Relaxed surfaces of CuVO4 (Imma)

Miller indices refer to the conventional cell with roughly a = 5.7 Å, b = 6.2 Å, c = 8.0 Å. A slab's termination, or an adsorbate's site, needn't be the most stable one. Unless it was free, the lattice is the bulk crystal's, which may come from another functional.

A (001) slab (12 Cu, 48 O and 12 V atoms), relaxed in r2SCAN+rVV10+U:
72
Lattice="6.1074 0 0 0 11.1912 0 0 0 24.5572" pbc="T T F"
O 4.583 1.287 7.059
O 4.583 6.883 7.059
O 4.584 4.166 7.359
O 4.584 9.761 7.359
V 4.586 0.102 8.143
V 4.586 5.698 8.143
O 0.363 2.796 8.364
O 2.702 2.797 8.371
O 0.363 8.392 8.364
O 2.702 8.392 8.371
Cu 1.532 4.197 8.505
Cu 1.532 9.793 8.505
O 0.354 -0.001 8.588
O 2.712 -0.001 8.596
Cu 1.532 1.4 8.585
O 0.354 5.595 8.588
O 2.712 5.595 8.596
Cu 1.532 6.995 8.585
V 4.586 2.895 8.804
V 4.586 8.491 8.804
O 4.588 1.379 9.63
O 4.588 6.975 9.63
O 4.588 4.055 9.93
O 4.588 9.651 9.93
O 1.529 4.115 10.935
O 1.529 9.711 10.935
O 1.529 1.425 11.045
O 1.529 7.021 11.045
V 1.53 2.84 11.968
V 1.53 8.436 11.968
O 3.399 -0.001 12.127
O 5.768 -0.001 12.131
O 3.399 5.595 12.127
O 5.768 5.595 12.131
Cu 4.583 1.4 12.235
Cu 4.583 6.995 12.235
Cu 4.583 4.198 12.292
Cu 4.583 9.793 12.292
O 3.399 2.797 12.396
O 5.768 2.797 12.4
O 3.399 8.393 12.396
O 5.768 8.392 12.4
V 1.529 0.042 12.559
V 1.529 5.638 12.559
O 1.53 4.223 13.482
O 1.53 9.819 13.482
O 1.53 1.317 13.592
O 1.53 6.913 13.592
O 4.579 1.258 14.597
O 4.579 6.853 14.597
O 4.579 4.177 14.897
O 4.579 9.772 14.897
V 4.58 0.098 15.722
V 4.58 5.693 15.722
O 0.348 2.797 15.931
O 2.706 2.797 15.939
Cu 1.527 4.198 15.942
O 0.348 8.393 15.931
O 2.706 8.393 15.939
Cu 1.527 9.793 15.942
Cu 1.527 1.4 16.022
Cu 1.527 6.995 16.022
O 0.357 5.594 16.156
O 2.697 5.594 16.163
O 0.357 11.19 16.156
O 2.697 11.19 16.163
V 4.58 2.9 16.384
V 4.58 8.496 16.384
O 4.582 1.368 17.168
O 4.582 6.964 17.168
O 4.584 4.085 17.468
O 4.584 9.681 17.468
